Relaxed structures: I4/mmm Ba2HfS4(001) on R-3c Fe2O3(10-11)

2 cells of Ba2HfS4(001) on 2 of Fe2O3(10-11), with [010] along [1-210]; the film is strained by +1.4% and −2.7% in the plane and +0.6% along its normal. The learned potential PET-MAD placed the film on the substrate, for up to three pairs of terminations. DFT then relaxed up to 6 Å on each side of the interface, with the rest of the substrate held and the rest of the film rigid, and the same atoms of each slab alone.

The interface (12 Ba, 44 Fe, 6 Hf, 66 O and 24 S atoms), relaxed in r2SCAN+rVV10:
152
Lattice="4.9925 0 0 0 9.576 0 0 0 60.48" pbc="T T F"
O 1.427 3.452 7.748
O 3.924 8.24 7.748
Fe 4.925 2.819 8.501
Fe 2.429 7.607 8.501
O 3.701 1.431 8.605
O 1.205 6.219 8.605
Fe 2.179 4.597 8.942
Fe 4.676 9.385 8.942
O 4.015 4.341 9.233
O 1.519 9.129 9.233
Fe 2.459 1.177 10.149
O 0.792 2.045 10.052
Fe 4.955 5.965 10.149
O 3.288 6.832 10.052
O 1.395 4.576 10.707
O 3.891 9.364 10.707
Fe 0.003 3.211 11.287
Fe 2.499 7.999 11.287
O 3.238 2.472 11.478
O 0.742 7.26 11.478
O 1.717 0.174 11.94
O 4.213 4.963 11.94
Fe 2.49 4.228 12.301
Fe 4.987 9.016 12.301
O 1.017 2.842 12.816
O 3.513 7.63 12.816
Fe 2.496 1.468 13.178
Fe 0 6.256 13.178
O 4.225 0.705 13.537
O 1.729 5.493 13.537
O 3.263 3.248 14.009
O 0.767 8.036 14.009
Fe 0 2.485 14.368
Fe 2.496 7.273 14.368
O 1.534 1.105 14.804
O 4.03 5.893 14.804
Fe 2.496 4.512 15.24
Fe 0 9.3 15.24
O 0.767 3.749 15.598
O 3.263 8.537 15.598
O 4.225 1.504 16.071
O 1.729 6.292 16.071
Fe 2.496 0.742 16.43
Fe 0 5.53 16.43
O 3.458 4.149 16.865
O 0.962 8.937 16.865
Fe 0 2.769 17.301
Fe 2.496 7.557 17.301
O 1.729 2.006 17.66
O 4.225 6.794 17.66
O 0.767 4.549 18.132
O 3.263 9.337 18.132
Fe 2.496 3.786 18.491
Fe 0 8.574 18.491
O 4.03 2.406 18.927
O 1.534 7.194 18.927
Fe 2.496 1.026 19.363
Fe 0 5.814 19.363
O 0.767 0.263 19.721
O 3.263 5.051 19.721
O 1.729 2.806 20.194
O 4.225 7.594 20.194
Fe 0 2.043 20.553
Fe 2.496 6.831 20.553
O 3.458 0.663 20.989
O 0.962 5.451 20.989
Fe 2.496 4.071 21.424
Fe 0 8.859 21.424
O 4.225 3.308 21.783
O 1.729 8.096 21.783
O 0.767 1.063 22.256
O 3.263 5.851 22.256
Fe 2.496 0.3 22.614
Fe 0 5.088 22.614
O 1.534 3.708 23.05
O 4.03 8.495 23.05
Fe 0 2.327 23.486
Fe 2.496 7.115 23.486
O 3.263 1.564 23.845
O 0.767 6.352 23.845
O 4.225 4.107 24.317
O 1.729 8.895 24.317
Fe 2.504 3.329 24.675
Fe 4.983 8.155 24.719
O 0.96 1.95 25.096
O 3.472 6.768 25.102
Fe 0.026 5.386 25.502
Fe 2.49 0.551 25.592
O 1.737 4.603 25.895
O 4.187 9.362 25.997
O 3.249 2.296 26.378
O 0.803 7.145 26.417
Fe 0.018 1.611 26.705
Fe 2.514 6.339 26.703
O 4.019 4.947 27.054
O 1.404 0.239 27.22
Fe 2.501 3.574 27.624
Fe 0.006 8.32 27.762
O 0.787 2.84 27.898
O 3.428 7.401 28.005
O 1.772 5.279 28.542
Fe 4.972 4.56 28.611
O 3.93 0.333 28.76
Fe 2.085 0.129 28.978
O 3.581 3.205 29.115
O 1.246 8.047 29.362
Fe 2.751 6.542 29.587
Fe 4.434 1.765 29.83
O 4.36 5.607 29.962
O 1.133 1.183 30.156
S 3.396 1.902 31.911
S 2.797 6.896 31.938
Ba 0.487 8.948 32.008
Ba 0.542 4.386 32.099
S 3.1 4.306 34.335
S 0.689 1.906 34.452
Hf 3.188 1.895 34.458
S 0.537 6.657 34.473
Hf 3.025 6.699 34.496
S 3.111 9.086 34.479
Ba 0.615 4.303 36.698
Ba 0.615 9.091 36.698
S 3.111 1.91 37.006
S 3.111 6.698 37.006
S 0.615 4.303 39.785
S 0.615 9.091 39.785
Ba 3.112 1.909 40.093
Ba 3.112 6.697 40.093
S 0.616 1.91 42.352
Hf 0.615 4.304 42.353
S 3.112 4.303 42.353
S 0.616 6.698 42.352
Hf 0.615 9.092 42.353
S 3.112 9.091 42.353
Ba 3.111 1.909 44.612
Ba 3.111 6.697 44.612
S 0.615 4.304 44.92
S 0.615 9.092 44.92
S 3.111 1.909 47.699
S 3.111 6.697 47.699
Ba 0.615 4.303 48.007
Ba 0.615 9.091 48.007
S 3.117 4.301 50.242
S 3.117 9.089 50.242
S 0.615 1.908 50.271
Hf 3.11 1.906 50.303
S 0.615 6.696 50.271
Hf 3.11 6.694 50.303
Ba 0.617 4.302 52.419
Ba 0.617 9.09 52.419
S 3.109 1.907 52.83
S 3.109 6.695 52.83

The strained slab of I4/mmm Ba2HfS4(001) alone (12 Ba, 6 Hf and 24 S atoms), relaxed in r2SCAN+rVV10:
42
Lattice="4.9925 0 0 0 9.576 0 0 0 34.56" pbc="T T F"
S 3.119 1.877 6.793
S 3.119 6.665 6.793
Ba 0.623 4.271 7.183
Ba 0.624 9.059 7.183
Hf 3.118 1.877 9.325
Hf 3.117 6.665 9.325
S 0.624 1.877 9.359
S 3.124 4.271 9.376
S 0.623 6.665 9.359
S 3.124 9.059 9.376
Ba 0.624 4.271 11.625
Ba 0.624 9.059 11.625
S 3.12 1.877 11.933
S 3.12 6.665 11.933
S 0.623 4.271 14.712
S 0.623 9.059 14.712
Ba 3.12 1.877 15.02
Ba 3.12 6.664 15.02
S 0.624 1.877 17.279
Hf 0.623 4.271 17.28
S 3.12 4.271 17.28
S 0.624 6.665 17.279
Hf 0.623 9.059 17.28
S 3.12 9.059 17.28
Ba 3.12 1.877 19.539
Ba 3.12 6.665 19.539
S 0.623 4.271 19.847
S 0.623 9.059 19.847
S 3.12 1.877 22.626
S 3.12 6.665 22.626
Ba 0.624 4.271 22.934
Ba 0.624 9.059 22.934
S 0.623 1.876 25.198
Hf 3.118 1.873 25.23
S 3.125 4.268 25.169
S 0.623 6.664 25.198
Hf 3.118 6.661 25.23
S 3.125 9.056 25.169
Ba 0.625 4.269 27.346
Ba 0.625 9.057 27.346
S 3.117 1.874 27.757
S 3.117 6.662 27.757
